Relaxed structures from a DFT study of these cases:
- an O vacancy with added F near the interface of amorphous HfO2 on amorphous SiO2
- an O vacancy near the interface of amorphous HfO2 on amorphous SiO2

They can include metastable forms and reference structures, such as a clean host or a free molecule. Learned potentials proposed many of the starting structures, and made any amorphous part.

A periodic cell (FHf40O150Si35, charge -1), relaxed in r2SCAN:
226
Lattice="11 0 0 0 11 0 0 0 24.3671" pbc="T T T"
O 7.078 3.597 0.096
Si 8.101 2.321 0.191
Hf 8.019 7.33 0.195
Hf 3.282 10.746 0.287
O 0.863 8.574 0.547
O 1.159 3.276 0.571
O 7.167 1.159 0.901
Hf 4.337 7.564 0.924
O 9.387 2.761 1.104
Hf 10.586 4.642 1.14
O 6.252 8.051 1.25
Hf 10.83 10.174 1.281
O 1.519 0.256 1.388
O 8.692 5.725 1.394
O 9.067 8.658 1.474
Hf 7.397 10.086 1.529
O 3.499 9.289 1.828
O 3.965 0.864 1.904
O 9.216 0.145 2.085
Hf 2.277 2.193 2.131
O 0.536 5.951 2.302
O 4.299 3.295 2.422
O 3.393 6.701 2.468
Hf 5.724 1.902 2.688
O 5.888 10.777 2.863
O 7.47 2.905 2.969
O 0.227 9.069 3.038
Hf 7.845 4.915 3.121
O 0.349 1.851 3.198
Hf 9.337 1.898 3.207
O 1.974 3.911 3.177
O 9.821 4.117 3.247
Hf 1.624 7.562 3.283
O 7.64 9.198 3.384
O 5.929 5.423 3.471
Hf 3.662 10.46 3.505
Hf 3.854 4.955 3.568
Hf 9.401 8.278 3.624
O 2.59 1.088 3.978
O 8.254 6.633 4.157
Hf 0.374 4.947 4.344
O 2.792 8.774 4.398
O 8.276 0.553 4.464
O 10.888 7.011 4.548
O 5.514 1.688 4.641
O 2.158 6.026 4.643
Hf 6.661 10.195 4.788
Hf 1.15 1.849 5.197
O 4.687 10.254 5.163
O 3.993 3.934 5.312
O 9.957 2.265 5.353
O 7.543 4.396 5.383
O 6.157 8.27 5.377
Hf 6.53 6.296 5.481
O 4.491 6.367 5.496
O 9.433 8.97 5.541
O 1.333 3.81 5.703
O 0.356 0.13 5.937
O 10.114 5.142 6.076
Hf 4.132 8.448 6.116
Hf 9.289 0.341 6.227
Hf 4.634 2.285 6.376
Hf 2.841 5.223 6.539
Hf 9.948 7.142 6.492
O 2.645 1.738 6.643
Hf 8.841 3.56 6.632
F 7.48 10.33 6.64
O 7.959 6.758 6.95
O 2.803 9.781 7.04
O 0.654 7.971 7.145
O 8.153 1.711 7.165
O 5.112 0.615 7.489
O 3.281 7.038 7.489
Hf 0.868 9.966 7.575
O 5.931 3.084 7.732
O 3.439 3.849 7.946
O 1.266 5.475 7.896
O 5.072 8.961 7.885
O 0.055 2.939 8.045
O 10.02 10.735 8.073
O 5.736 5.906 8.178
Hf 1.962 2.325 8.532
O 8.738 4.327 8.527
Hf 6.662 1.179 8.737
O 1.739 0.31 8.787
Hf 3.772 10.574 8.77
Hf 7.713 6.213 8.914
O 9.803 6.649 8.876
Hf 1.77 7.271 8.874
Hf 10.825 4.627 9.133
O 7.655 10.444 9.199
Hf 5.057 4.166 9.314
Hf 4.828 7.549 9.268
O 3.661 1.671 9.435
O 3.104 8.701 9.518
O 0.493 8.823 9.478
O 6.879 7.808 9.728
O 8.477 1.774 9.757
Hf 9.496 0.015 9.982
O 3.565 6.025 9.956
O 5.475 10.971 10.087
O 6.07 2.517 10.231
O 1.452 3.564 10.236
O 6.79 4.958 10.275
O 0.923 6.139 10.407
Hf 8.006 3.393 10.769
Hf 10.39 7.708 10.764
O 10.898 0.992 10.946
O 9.969 3.9 10.918
O 9.105 9.23 10.893
Hf 6.907 9.567 10.852
O 4.014 3.769 11.104
O 4.982 8.512 11.187
Hf 4.295 1.642 11.376
Hf 2.558 5.091 11.492
O 3.466 10.739 11.521
O 8.899 6.528 11.609
Hf 0.339 2.643 11.824
O 7.684 0.1 11.956
Si 4.073 9.434 12.198
O 2.415 2.005 12.338
O 0.442 7.736 12.428
O 7.952 2.657 12.569
O 5.599 1.534 12.848
O 7.225 8.188 12.764
Si 7.188 1.277 12.966
O 1.019 4.397 12.991
O 3.427 5.97 13.045
Si 8.346 7.005 13.037
O 2.971 8.684 13.125
O 5.3 9.809 13.278
O 0.334 1.927 13.712
Si 1.874 1.475 13.8
O 7.67 5.821 13.917
Si 0.051 7.591 13.974
O 9.432 7.723 14.01
Si 6.217 8.679 13.986
O 2.003 10.911 14.039
O 9.658 4.248 14.35
O 5.38 7.364 14.345
Si 0.257 4.625 14.439
Si 4.32 6.116 14.363
Si 2.249 9.385 14.398
O 7.607 0.877 14.48
O 5.049 4.675 14.593
O 0.445 6.206 14.693
O 0.835 8.732 14.802
O 2.796 2.189 14.908
Si 8.345 4.882 15.065
O 7.154 9.337 15.134
Si 7.726 10.797 15.641
O 7.222 3.874 15.689
O 3.256 9.291 15.662
O 0.726 3.926 15.826
O 3.549 6.392 15.785
Si 5.61 3.949 15.932
O 4.985 2.481 16.228
O 8.867 5.772 16.325
O 9.239 10.836 16.255
Si 3.441 2.026 16.372
O 0.34 1.437 16.785
O 6.781 0.203 16.884
O 3.228 0.548 16.964
Si 0.934 2.947 17.087
Si 3.358 9.963 17.116
O 5.078 4.816 17.218
Si 4.341 6.273 17.198
Si 10.067 0.627 17.407
O 2.532 2.936 17.364
O 5.602 7.278 17.368
O 4.79 9.719 17.768
Si 8.948 5.761 17.931
O 2.356 9.205 18.139
Si 6.206 10.355 18.11
O 9.184 1.745 18.212
O 10.317 6.449 18.439
O 3.308 6.66 18.381
O 0.205 3.417 18.463
O 8.748 4.272 18.512
O 7.112 9.074 18.52
O 7.792 6.592 18.625
Si 6.547 7.558 18.649
O 10.51 10.572 18.558
Si 9.703 3.08 18.986
Si 2.645 7.949 19.134
O 6.082 0.326 19.375
Si 10.71 7.163 19.834
O 1.27 7.47 19.753
Si 9.986 10.174 20.042
O 5.831 7.234 20.06
O 9.935 8.564 20.124
O 8.525 10.783 20.347
O 3.579 8.434 20.384
Si 7.097 0.479 20.606
O 9.65 2.935 20.613
O 7.232 2.06 20.839
O 10.418 6.154 21.077
O 10.99 10.826 21.144
Si 4.706 7.562 21.169
Si 8.384 2.861 21.629
O 3.971 6.226 21.724
O 6.413 10.822 21.892
O 7.795 4.309 22.03
O 5.457 8.406 22.348
Si 0.435 0.264 22.628
O 0.97 1.813 22.631
Si 10.615 6.583 22.635
O 0.983 7.52 22.552
O 5.202 4.16 22.727
O 2.588 4.064 22.784
Si 3.877 5.09 22.902
O 8.659 2.063 23.034
Si 6.142 9.726 23.012
O 1.747 10.242 23
O 9.369 7.443 23.148
Si 6.691 4.571 23.204
Si 1.93 2.78 23.547
Si 1.638 8.606 23.517
O 10.775 5.346 23.675
O 6.754 6.097 23.65
O 3.217 8.528 23.827
O 10.411 10.888 23.793
O 7.492 9.373 23.857
O 5.174 10.382 24.13
O 3.042 1.792 24.192
O 3.917 5.866 24.31

A periodic cell (FHf40O150Si35, charge +1), relaxed in HSE06:
226
Lattice="11 0 0 0 11 0 0 0 24.3671" pbc="T T T"
O 7.023 3.682 0.074
Hf 8.034 7.339 0.14
Si 7.981 2.372 0.18
Hf 3.323 10.756 0.214
O 1.192 3.263 0.561
O 0.815 8.742 0.567
O 7.019 1.257 0.926
Hf 4.331 7.591 0.87
O 9.29 2.795 1.085
Hf 10.59 4.607 1.134
O 6.24 8.015 1.179
O 1.654 0.256 1.287
O 9.04 8.716 1.373
Hf 7.253 10.078 1.415
Hf 10.825 10.401 1.372
O 8.723 5.844 1.53
O 3.47 9.284 1.848
O 3.991 0.894 1.873
O 8.995 0.121 1.981
Hf 2.235 2.095 2.054
O 0.664 5.833 2.277
O 4.159 3.386 2.527
O 3.45 6.697 2.457
Hf 5.64 1.961 2.696
O 0.131 1.346 2.926
O 5.836 10.778 2.903
O 7.366 3.011 2.989
O 0.197 9.109 2.986
Hf 9.219 1.861 3.084
O 9.814 4.09 3.232
Hf 7.914 4.959 3.245
Hf 1.631 7.603 3.2
O 7.505 9.065 3.229
O 1.492 3.414 3.411
Hf 9.339 8.268 3.368
Hf 3.707 10.447 3.481
Hf 4.024 5.097 3.673
O 5.996 5.503 3.657
O 2.528 0.992 3.912
Hf 0.393 4.95 4.308
O 8.138 0.554 4.365
O 8.355 6.674 4.357
O 10.906 7.074 4.36
O 2.772 8.736 4.431
O 5.325 1.69 4.621
O 2.19 5.957 4.569
Hf 6.67 10.043 4.715
Hf 1.119 1.934 4.997
O 9.98 2.257 5.189
O 4.697 10.165 5.186
O 3.888 3.891 5.327
O 9.255 9.117 5.271
O 7.666 4.429 5.463
O 6.144 8.168 5.457
O 4.476 6.295 5.563
Hf 6.538 6.213 5.715
O 0.294 0.134 5.785
O 1.27 3.843 5.813
Hf 9.257 0.306 6.016
O 10.173 5.26 6.007
Hf 4.115 8.371 6.107
Hf 9.809 7.258 6.152
Hf 4.452 2.208 6.341
O 2.449 1.65 6.623
Hf 9.093 3.587 6.607
Hf 2.74 5.149 6.565
F 7.306 10.526 6.61
O 8.252 1.774 7.052
O 8.056 6.811 7.057
O 0.412 7.991 7.1
O 2.696 9.751 7.301
O 3.114 7.037 7.398
Hf 0.716 10.014 7.388
O 5.01 0.584 7.581
O 5.881 3.013 7.572
O 9.69 10.394 7.8
O 3.398 3.713 7.945
O 5.026 8.816 7.906
O 10.943 3.057 8.001
O 1.243 5.477 8.022
O 5.825 5.844 8.063
Hf 6.769 1.24 8.363
Hf 1.789 2.276 8.485
O 8.763 4.27 8.498
O 0.824 0.5 8.758
Hf 1.668 7.368 8.772
Hf 7.796 6.094 8.946
Hf 3.864 10.348 8.874
Hf 5.077 4.103 9.229
O 7.06 10.266 9.173
Hf 10.807 4.65 9.251
O 9.791 6.506 9.291
Hf 4.904 7.425 9.359
O 3.307 1.296 9.468
O 0.444 8.927 9.476
O 3.159 8.495 9.642
O 8.512 1.445 9.66
O 6.934 7.627 9.833
Hf 9.952 10.962 9.785
O 3.802 5.815 9.907
O 5.814 10.474 9.892
O 6.008 2.294 10.008
O 6.829 4.747 10.216
O 1.367 3.533 10.262
O 1.09 6.271 10.492
Hf 7.973 3.111 10.687
O 9.156 9.324 10.741
Hf 10.456 7.728 10.901
O 3.977 3.641 10.987
O 9.858 3.798 10.952
Hf 7.12 9.305 11.095
O 10.806 0.928 11.209
O 5.105 8.298 11.314
O 3.806 10.569 11.253
Hf 4.128 1.653 11.377
Hf 2.599 5.079 11.459
Hf 0.275 2.65 11.925
O 9.011 6.694 11.901
O 7.446 10.955 12.102
Si 4.179 9.307 12.195
O 2.357 1.894 12.357
O 7.808 2.518 12.507
O 0.401 7.921 12.586
O 5.43 1.52 12.815
Si 7.002 1.2 13.022
O 1.069 4.37 12.975
O 3.51 5.917 12.987
O 7.309 8.225 13.006
O 2.962 8.71 13.061
Si 8.449 7.069 13.344
O 5.28 9.758 13.345
O 0.33 1.967 13.806
Si 1.838 1.438 13.868
O 1.923 10.864 13.992
Si 0.103 7.63 14.136
O 7.748 5.871 14.152
Si 6.179 8.686 14.153
O 9.681 4.186 14.261
O 9.501 7.814 14.321
Si 0.276 4.585 14.434
Si 4.342 6.059 14.358
O 5.376 7.329 14.389
Si 2.319 9.38 14.4
O 7.4 0.901 14.555
O 5.089 4.634 14.587
O 0.469 6.163 14.649
O 2.815 2.144 14.913
O 1.007 8.657 14.975
Si 8.429 4.771 15.14
O 7.053 9.391 15.307
O 3.419 9.389 15.576
O 7.238 3.827 15.729
O 3.495 6.319 15.728
Si 7.653 10.87 15.748
O 0.73 3.91 15.822
Si 5.622 3.933 15.956
O 4.957 2.485 16.267
O 9.198 10.952 16.253
Si 3.413 2.029 16.409
O 9.146 5.464 16.404
O 0.311 1.47 16.854
O 6.806 0.291 17.044
O 3.125 0.559 16.977
Si 0.907 2.978 17.126
Si 3.365 9.982 17.078
O 5.087 4.848 17.198
Si 4.225 6.232 17.182
O 2.509 2.964 17.374
O 5.348 7.368 17.423
Si 10.011 0.693 17.455
O 4.765 9.83 17.78
Si 8.954 5.743 17.975
O 2.354 9.111 17.981
O 9.156 1.842 18.241
O 7.648 6.59 18.21
Si 6.173 10.393 18.204
O 3.115 6.52 18.321
O 0.171 3.497 18.476
O 10.222 6.567 18.509
Si 6.461 7.551 18.581
O 7.032 9.067 18.553
O 10.384 10.612 18.604
O 8.727 4.367 18.776
Si 2.604 7.899 19.037
Si 9.699 3.131 19.07
O 5.99 0.307 19.495
O 1.234 7.597 19.765
Si 10.69 7.241 19.888
O 5.91 7.139 20.049
Si 9.903 10.218 20.104
O 3.647 8.384 20.192
O 9.893 8.612 20.225
O 8.429 10.781 20.431
Si 7.029 0.527 20.686
O 9.679 2.887 20.684
O 7.21 2.11 20.824
O 10.481 6.177 21.099
Si 4.724 7.551 21.068
O 10.908 10.898 21.182
Si 8.368 2.869 21.639
O 3.949 6.265 21.67
O 7.817 4.334 22.02
O 6.333 10.957 22.015
O 5.399 8.478 22.239
Si 0.433 0.339 22.632
O 1.005 1.871 22.589
O 1.017 7.516 22.637
O 5.198 4.214 22.657
Si 10.654 6.583 22.656
O 2.593 4.109 22.769
Si 3.877 5.138 22.844
Si 6.133 9.714 22.983
O 1.733 10.292 22.957
O 8.554 2.06 23.051
Si 6.679 4.619 23.145
O 9.405 7.44 23.139
Si 1.97 2.807 23.507
Si 1.588 8.69 23.544
O 6.762 6.144 23.579
O 10.761 5.34 23.702
O 3.184 8.624 23.839
O 7.504 9.327 23.76
O 10.463 0.051 23.861
O 3.088 1.808 24.132
O 3.919 5.922 24.248
O 5.279 10.264 24.269

A periodic cell (FHf40O150Si35, net moment 1 μB), relaxed in HSE06:
226
Lattice="11 0 0 0 11 0 0 0 24.3671" pbc="T T T"
O 7.109 3.676 0.097
Hf 8.078 7.373 0.092
Si 8.084 2.357 0.175
Hf 3.306 10.704 0.272
O 0.834 8.637 0.46
O 1.24 3.283 0.562
O 7.115 1.201 0.838
Hf 4.378 7.574 0.926
O 9.4 2.808 1.048
Hf 10.656 4.668 1.13
O 6.296 8.023 1.213
Hf 10.83 10.227 1.238
O 1.583 0.236 1.315
O 8.791 5.785 1.296
O 9.11 8.701 1.379
Hf 7.385 10.106 1.479
O 4.015 0.821 1.872
O 3.509 9.274 1.898
O 9.17 0.18 1.977
Hf 2.289 2.106 2.063
O 4.195 3.29 2.347
O 0.625 5.951 2.335
O 3.41 6.681 2.455
Hf 5.713 1.907 2.579
O 7.458 2.893 2.821
Hf 7.827 4.886 2.922
O 5.983 10.823 2.901
O 0.332 1.748 3.027
O 0.271 9.085 2.961
Hf 9.363 1.941 3.111
O 9.835 4.186 3.168
Hf 1.711 7.641 3.298
O 7.684 9.17 3.287
O 1.867 3.696 3.386
O 5.86 5.412 3.355
Hf 9.433 8.214 3.442
Hf 3.806 4.914 3.521
Hf 3.832 10.483 3.532
O 2.633 1.049 3.94
O 8.245 6.599 3.997
O 8.384 0.612 4.402
Hf 0.343 5.08 4.369
O 5.378 1.747 4.519
O 10.95 7.136 4.526
O 2.896 8.795 4.475
O 2.204 6.044 4.626
Hf 6.921 10.087 4.879
Hf 1.197 2.118 4.979
O 7.531 4.33 5.011
O 10.012 2.527 5.229
O 4.923 10.165 5.16
O 3.965 4.003 5.32
Hf 6.545 6.209 5.271
O 9.275 8.974 5.336
O 6.361 8.188 5.53
O 0.36 0.303 5.601
O 4.551 6.394 5.585
O 1.312 3.989 5.814
O 10.145 5.361 6.071
Hf 4.296 8.426 6.146
Hf 9.33 0.633 6.168
Hf 4.526 2.264 6.224
Hf 8.787 3.907 6.471
Hf 9.824 7.402 6.491
O 2.542 1.763 6.554
Hf 2.818 5.286 6.595
O 7.51 10.731 6.731
O 7.814 6.004 6.907
O 2.977 9.794 7.013
O 8.334 2.035 7.135
Hf 1.04 10.146 7.053
O 0.555 8.158 7.193
O 4.943 0.645 7.46
O 5.965 2.958 7.516
O 3.25 7.122 7.552
O 10.187 10.678 7.806
O 3.439 3.804 7.946
F 8.691 8.245 7.864
O 1.26 5.582 8.01
O 5.14 8.928 8.022
O 0.161 2.912 8.123
Hf 6.811 1.034 8.171
Hf 1.99 2.311 8.496
O 8.823 4.156 8.535
O 5.541 5.742 8.504
O 1.7 0.248 8.627
Hf 3.773 10.545 8.803
Hf 7.672 5.961 8.941
Hf 1.702 7.378 8.981
Hf 5.149 3.861 9.232
Hf 10.838 4.589 9.198
O 9.681 6.387 9.254
Hf 4.772 7.466 9.392
O 3.63 1.597 9.543
O 6.04 10.369 9.507
O 8.458 0.973 9.583
O 3.077 8.779 9.568
O 0.324 8.832 9.739
Hf 10.099 10.625 9.787
O 6.831 7.548 9.86
O 6.119 2.127 9.998
O 3.278 6.273 10.109
O 6.94 4.51 10.194
O 1.473 3.555 10.319
Hf 8.105 2.845 10.456
O 0.826 6.138 10.537
O 8.995 9.218 10.775
O 0.007 0.905 10.893
O 9.917 3.683 10.874
Hf 10.27 7.516 10.923
O 4.064 3.832 11.026
Hf 7.01 9.218 11.055
O 5.005 8.417 11.325
O 3.886 10.755 11.338
Hf 4.209 1.802 11.496
Hf 2.49 5.117 11.519
Hf 0.313 2.589 11.834
O 8.799 6.59 11.961
O 7.123 10.883 12.04
Si 4.111 9.435 12.234
O 8.049 2.302 12.328
O 2.394 1.951 12.411
O 0.287 7.77 12.578
O 5.54 1.761 12.93
Si 7.051 1.201 12.97
O 0.929 4.343 12.983
O 7.157 8.211 13.027
O 2.841 8.786 12.993
O 3.362 5.913 13.123
Si 8.289 7.046 13.391
O 5.127 9.785 13.487
O 0.267 1.889 13.715
Si 1.796 1.454 13.877
O 1.897 10.889 14.045
Si 10.984 7.584 14.131
Si 6.06 8.689 14.201
O 9.558 4.166 14.291
O 7.611 5.879 14.261
O 9.381 7.808 14.313
Si 0.153 4.564 14.429
Si 2.22 9.373 14.381
O 7.52 0.824 14.47
Si 4.24 6.048 14.45
O 5.262 7.33 14.458
O 5.01 4.63 14.664
O 0.339 6.136 14.71
O 2.735 2.171 14.949
O 0.886 8.659 14.915
Si 8.334 4.755 15.187
O 7.002 9.367 15.325
O 3.292 9.315 15.584
Si 7.669 10.832 15.709
O 7.169 3.777 15.771
O 0.652 3.86 15.792
O 3.437 6.288 15.852
Si 5.559 3.905 16.008
O 9.205 10.878 16.243
O 4.894 2.455 16.309
Si 3.349 2.008 16.43
O 9.071 5.441 16.441
O 0.283 1.441 16.833
O 6.83 0.319 16.993
O 3.06 0.526 16.967
Si 0.855 2.957 17.104
Si 3.34 9.954 17.062
O 5.069 4.811 17.278
Si 4.22 6.202 17.272
Si 9.997 0.651 17.436
O 2.45 2.947 17.395
O 5.351 7.343 17.46
O 4.792 9.851 17.668
Si 8.928 5.715 18.011
O 2.4 9.096 18.045
Si 6.184 10.413 18.144
O 9.133 1.799 18.22
O 7.66 6.6 18.297
O 0.119 3.485 18.447
O 3.152 6.5 18.446
O 10.226 6.517 18.507
O 7.032 9.084 18.517
Si 6.465 7.57 18.607
O 10.392 10.577 18.58
O 8.681 4.33 18.792
Si 9.664 3.092 19.051
Si 2.621 7.893 19.112
O 6.016 0.314 19.45
O 1.214 7.602 19.761
Si 10.678 7.22 19.878
O 5.915 7.187 20.078
Si 9.923 10.197 20.085
O 9.872 8.59 20.202
O 3.633 8.385 20.291
O 8.46 10.785 20.42
Si 7.044 0.511 20.661
O 9.691 2.845 20.66
O 7.22 2.094 20.826
O 10.477 6.155 21.084
Si 4.746 7.551 21.13
O 10.978 10.868 21.121
Si 8.393 2.846 21.631
O 4.004 6.238 21.713
O 7.857 4.314 22.018
O 6.341 10.922 21.972
O 5.442 8.459 22.292
O 1.094 7.494 22.525
Si 0.491 0.299 22.583
O 1.05 1.837 22.59
Si 10.718 6.579 22.63
O 5.26 4.184 22.698
O 2.663 4.069 22.786
Si 3.936 5.107 22.888
O 1.792 10.251 22.924
O 8.617 2.048 23.033
Si 6.144 9.734 23.01
O 9.484 7.46 23.122
Si 6.742 4.61 23.163
Si 2.003 2.782 23.527
Si 1.661 8.636 23.473
O 6.811 6.145 23.558
O 10.886 5.356 23.671
O 7.526 9.368 23.783
O 10.477 10.963 23.76
O 3.23 8.572 23.866
O 3.09 1.766 24.175
O 5.246 10.293 24.238
O 3.988 5.893 24.29

A periodic cell (FHf40O150Si35, net moment 1 μB), relaxed in HSE06:
226
Lattice="11 0 0 0 11 0 0 0 24.3671" pbc="T T T"
O 7.12 3.677 0.106
Hf 8.088 7.368 0.063
Si 8.082 2.34 0.173
Hf 3.301 10.687 0.268
O 0.819 8.633 0.434
O 1.256 3.267 0.557
O 7.103 1.177 0.805
Hf 4.385 7.563 0.914
O 9.409 2.79 1.029
Hf 10.664 4.656 1.108
O 8.821 5.781 1.243
O 6.302 8.01 1.206
Hf 10.822 10.222 1.229
O 1.582 0.22 1.305
O 9.104 8.698 1.356
Hf 7.371 10.099 1.462
O 4.005 0.794 1.872
O 3.487 9.245 1.909
O 9.159 0.17 1.97
Hf 2.279 2.081 2.063
O 4.163 3.26 2.345
O 0.62 5.942 2.33
O 3.41 6.659 2.436
Hf 5.7 1.888 2.574
O 7.455 2.851 2.76
Hf 7.812 4.854 2.844
O 0.27 9.058 2.931
O 5.98 10.812 2.897
O 0.332 1.721 3.017
Hf 9.362 1.931 3.11
O 9.836 4.171 3.123
O 5.829 5.363 3.303
Hf 1.738 7.638 3.27
O 7.688 9.167 3.276
O 1.839 3.678 3.391
Hf 9.415 8.193 3.396
Hf 3.782 4.894 3.515
Hf 3.833 10.464 3.538
O 8.224 6.587 3.911
O 2.637 1.038 3.954
Hf 0.31 5.068 4.349
O 8.383 0.598 4.409
O 5.375 1.744 4.516
O 10.969 7.138 4.509
O 2.895 8.783 4.485
O 2.184 6.03 4.605
O 7.585 4.302 4.854
Hf 6.939 10.053 4.89
Hf 1.187 2.134 4.972
O 10.007 2.53 5.204
Hf 6.523 6.157 5.202
O 4.944 10.137 5.154
O 3.926 3.98 5.32
O 9.319 8.981 5.299
O 4.528 6.375 5.545
O 6.374 8.14 5.525
O 0.355 0.326 5.585
O 1.264 4.011 5.817
O 10.037 5.421 6.051
Hf 9.337 0.629 6.164
Hf 4.505 2.239 6.216
Hf 4.318 8.404 6.159
Hf 8.698 3.916 6.448
Hf 10.05 7.469 6.399
O 2.509 1.74 6.571
Hf 2.801 5.295 6.59
O 7.54 10.692 6.743
O 7.425 5.585 6.921
O 3.034 9.816 7.019
O 8.309 2.032 7.109
Hf 1.124 10.251 7.053
O 0.67 8.259 7.185
O 4.957 0.623 7.445
O 5.931 2.933 7.503
O 3.261 7.116 7.559
F 8.514 7.79 7.616
O 10.207 10.626 7.791
O 3.404 3.823 7.952
O 1.199 5.652 7.973
O 5.165 8.908 8.031
O 0.18 2.913 8.143
Hf 6.815 1.024 8.167
Hf 1.998 2.332 8.531
O 8.861 4.152 8.526
O 5.454 5.726 8.627
O 1.73 0.265 8.68
Hf 3.821 10.55 8.823
Hf 7.645 5.928 8.894
Hf 1.719 7.396 9.017
Hf 5.138 3.821 9.242
Hf 10.826 4.607 9.203
O 9.631 6.366 9.337
Hf 4.777 7.467 9.425
O 3.685 1.637 9.545
O 6.048 10.356 9.509
O 8.491 0.96 9.552
O 3.092 8.804 9.571
O 0.324 8.809 9.754
Hf 10.124 10.622 9.783
O 6.843 7.544 9.853
O 6.159 2.1 9.983
O 6.953 4.479 10.17
O 3.237 6.326 10.156
O 1.482 3.559 10.334
Hf 8.129 2.833 10.435
O 0.811 6.128 10.542
O 9 9.214 10.743
O 0.014 0.907 10.901
O 9.925 3.69 10.88
Hf 10.257 7.498 10.949
O 4.065 3.843 11.045
Hf 7.022 9.197 11.063
O 5.013 8.422 11.349
O 3.897 10.766 11.335
Hf 4.199 1.813 11.522
Hf 2.48 5.127 11.539
Hf 0.307 2.595 11.84
O 8.8 6.604 12.023
O 7.132 10.873 12.034
Si 4.118 9.451 12.242
O 8.075 2.285 12.31
O 2.387 1.943 12.427
O 0.292 7.767 12.601
O 5.559 1.77 12.919
Si 7.068 1.197 12.956
O 0.926 4.349 12.99
O 2.841 8.808 12.993
O 3.353 5.926 13.138
O 7.158 8.229 13.056
Si 8.291 7.072 13.445
O 5.125 9.808 13.499
O 0.253 1.907 13.726
Si 1.775 1.453 13.892
O 1.844 10.885 14.053
Si 10.987 7.585 14.153
Si 6.051 8.708 14.219
O 9.543 4.165 14.283
O 7.614 5.911 14.324
Si 0.139 4.559 14.431
O 9.39 7.84 14.354
Si 2.216 9.38 14.386
O 7.521 0.827 14.463
Si 4.234 6.062 14.462
O 5.249 7.35 14.47
O 5.008 4.645 14.671
O 0.318 6.129 14.725
O 0.908 8.638 14.942
O 2.728 2.156 14.96
Si 8.334 4.749 15.202
O 6.991 9.384 15.346
O 3.303 9.348 15.576
Si 7.672 10.847 15.712
O 7.162 3.775 15.777
O 0.643 3.852 15.79
O 3.425 6.293 15.86
Si 5.553 3.913 16.013
O 9.211 10.893 16.236
O 4.885 2.463 16.313
Si 3.341 2.014 16.444
O 9.102 5.386 16.461
O 0.286 1.445 16.851
O 6.85 0.338 17.006
O 3.053 0.538 16.997
Si 0.848 2.966 17.111
Si 3.349 9.966 17.062
O 5.064 4.819 17.284
Si 4.202 6.201 17.282
Si 9.99 0.66 17.441
O 2.444 2.964 17.399
O 5.314 7.358 17.48
O 4.808 9.868 17.646
Si 8.922 5.713 18.015
O 2.419 9.091 18.038
Si 6.195 10.421 18.143
O 9.127 1.816 18.217
O 7.635 6.593 18.232
O 0.111 3.501 18.45
O 3.127 6.482 18.453
O 10.205 6.543 18.503
O 7.033 9.083 18.514
Si 6.46 7.571 18.596
O 10.365 10.58 18.584
O 8.677 4.348 18.834
Si 9.66 3.102 19.059
Si 2.618 7.89 19.108
O 6.009 0.308 19.455
O 1.201 7.636 19.75
Si 10.671 7.233 19.873
O 5.936 7.181 20.077
Si 9.906 10.199 20.092
O 9.854 8.592 20.214
O 3.64 8.368 20.283
O 8.446 10.785 20.441
Si 7.028 0.513 20.672
O 9.691 2.831 20.664
O 7.209 2.096 20.826
O 10.489 6.148 21.064
Si 4.756 7.536 21.121
O 10.974 10.869 21.116
Si 8.39 2.838 21.631
O 4.02 6.217 21.699
O 7.866 4.31 22.022
O 6.313 10.928 21.98
O 5.438 8.45 22.287
O 1.111 7.481 22.507
Si 0.493 0.295 22.576
O 1.056 1.831 22.581
Si 10.737 6.562 22.612
O 5.27 4.165 22.701
O 2.677 4.052 22.779
Si 3.947 5.091 22.879
O 1.793 10.244 22.911
O 8.606 2.035 23.027
Si 6.137 9.725 23.006
O 9.501 7.441 23.103
Si 6.75 4.602 23.165
Si 2.016 2.766 23.52
O 6.806 6.14 23.55
Si 1.659 8.629 23.457
O 10.915 5.337 23.645
O 7.528 9.36 23.762
O 10.479 10.964 23.753
O 3.226 8.565 23.864
O 3.099 1.74 24.16
O 3.994 5.886 24.277
O 5.248 10.258 24.256
